Relaxed structures from a DFT study of gaseous WOF4(AsH3); name: (arsine)tetrafluorooxotungsten

They can include metastable forms and fragments. An ion may have rearranged or come apart. Learned potentials proposed many of the starting structures.

The neutral form of WOF4(AsH3) (1 As, 4 F, 3 H, 1 O and 1 W atoms, singlet), relaxed in ωB97X-D3(BJ):
10
pbc="F F F"
W 1.165 0.005 -0.724
O 2.584 0.035 -1.609
F -0.105 -0.181 -2.076
F 1.813 0.184 1.014
F 0.98 -1.819 -0.393
F 0.732 1.818 -0.669
As -1.319 -0.015 0.822
H -1.99 -1.314 1.166
H -2.523 0.695 0.272
H -1.337 0.591 2.197

The cation of WOF4(AsH3) (1 As, 4 F, 3 H, 1 O and 1 W atoms, charge +1, doublet), relaxed in ωB97X-D3(BJ):
10
pbc="F F F"
W 1.537 -0.347 -0.718
O 1.696 0.954 -1.732
F -0.226 -0.958 -0.983
F 3.049 -0.388 0.304
F 2.094 -1.783 -1.692
F 0.688 0.406 0.82
As -1.934 0.299 0.948
H -3.226 -0.448 0.833
H -1.877 1.365 -0.089
H -1.8 0.899 2.308

The anion of WOF4(AsH3) (1 As, 4 F, 3 H, 1 O and 1 W atoms, charge -1, doublet), relaxed in ωB97X-D3(BJ):
10
pbc="F F F"
W 1.274 -0.004 -0.793
O 2.729 0.093 -1.65
F -0.123 -0.095 -2.146
F 1.777 0.028 1.091
F 0.945 -1.903 -0.525
F 0.697 1.842 -0.527
As -1.321 -0.04 0.802
H -1.994 -1.239 1.446
H -2.614 0.517 0.242
H -1.37 0.801 2.059

The neutral form of WF4(AsH3) (1 As, 4 F, 3 H and 1 W atoms, triplet), relaxed in ωB97X-D3(BJ):
9
pbc="F F F"
W -0.553 -0.101 1.068
F 1.14 -0.038 1.875
F -1.242 -1.742 0.472
F -1.438 -0.258 2.763
F -1.453 1.495 0.664
As 0.642 0.115 -1.235
H 0.24 1.241 -2.142
H 0.536 -1.023 -2.207
H 2.129 0.311 -1.257

The cation of WF4(AsH3) (1 As, 4 F, 3 H and 1 W atoms, charge +1, doublet), relaxed in ωB97X-D3(BJ):
9
pbc="F F F"
W -0.566 -0.106 1.111
F 1.073 -0.683 1.616
F -1.846 -1.046 0.236
F -1.18 -0.349 2.829
F -1.081 1.62 0.89
As 0.678 0.104 -1.252
H -0.15 0.669 -2.359
H 1.181 -1.182 -1.82
H 1.892 0.972 -1.25

The anion of WF4(AsH3) (1 As, 4 F, 3 H and 1 W atoms, charge -1, doublet), relaxed in ωB97X-D3(BJ):
9
pbc="F F F"
W -1.71 -0.029 0.637
F -3.385 0.319 -0.216
F -1.183 -1.361 -0.606
F -2.207 1.303 1.887
F -0.018 -0.374 1.485
As 2.424 -0.066 -0.265
H 1.49 1.104 -0.465
H 1.456 -1.061 -0.855
H 3.132 0.165 -1.602

The neutral form of WOF3(AsH3) (1 As, 3 F, 3 H, 1 O and 1 W atoms, doublet), relaxed in ωB97X-D3(BJ):
9
pbc="F F F"
W -0.129 -0.793 -0.955
O -0.923 -1.978 -0.063
F -1.201 0.629 -1.636
F -0.001 -1.475 -2.718
F 1.775 -0.785 -0.873
As 0.076 0.781 1.152
H 0.882 0.301 2.319
H 0.708 2.121 0.932
H -1.186 1.199 1.841

The cation of WOF3(AsH3) (1 As, 3 F, 3 H, 1 O and 1 W atoms, charge +1, singlet), relaxed in ωB97X-D3(BJ):
9
pbc="F F F"
W -0.29 -0.558 -1.102
O -1.205 0.711 -1.645
F -0.27 -1.883 -2.352
F 1.463 -0.103 -1.382
F -1.341 -1.505 0.063
As 0.305 0.638 1.21
H 1.057 1.916 1.057
H 1.164 -0.19 2.106
H -0.882 0.974 2.046

The anion of WOF3(AsH3) (1 As, 3 F, 3 H, 1 O and 1 W atoms, charge -1, triplet), relaxed in ωB97X-D3(BJ):
9
pbc="F F F"
W -1.295 0.407 0.238
O -2.65 0.194 -0.783
F -1.311 -1.279 1.252
F -0.563 2.099 -0.447
F -1.098 1.249 1.998
As 1.315 -0.393 -0.203
H 2.838 -0.553 0.128
H 1.168 -1.845 -0.588
H 1.595 0.122 -1.595
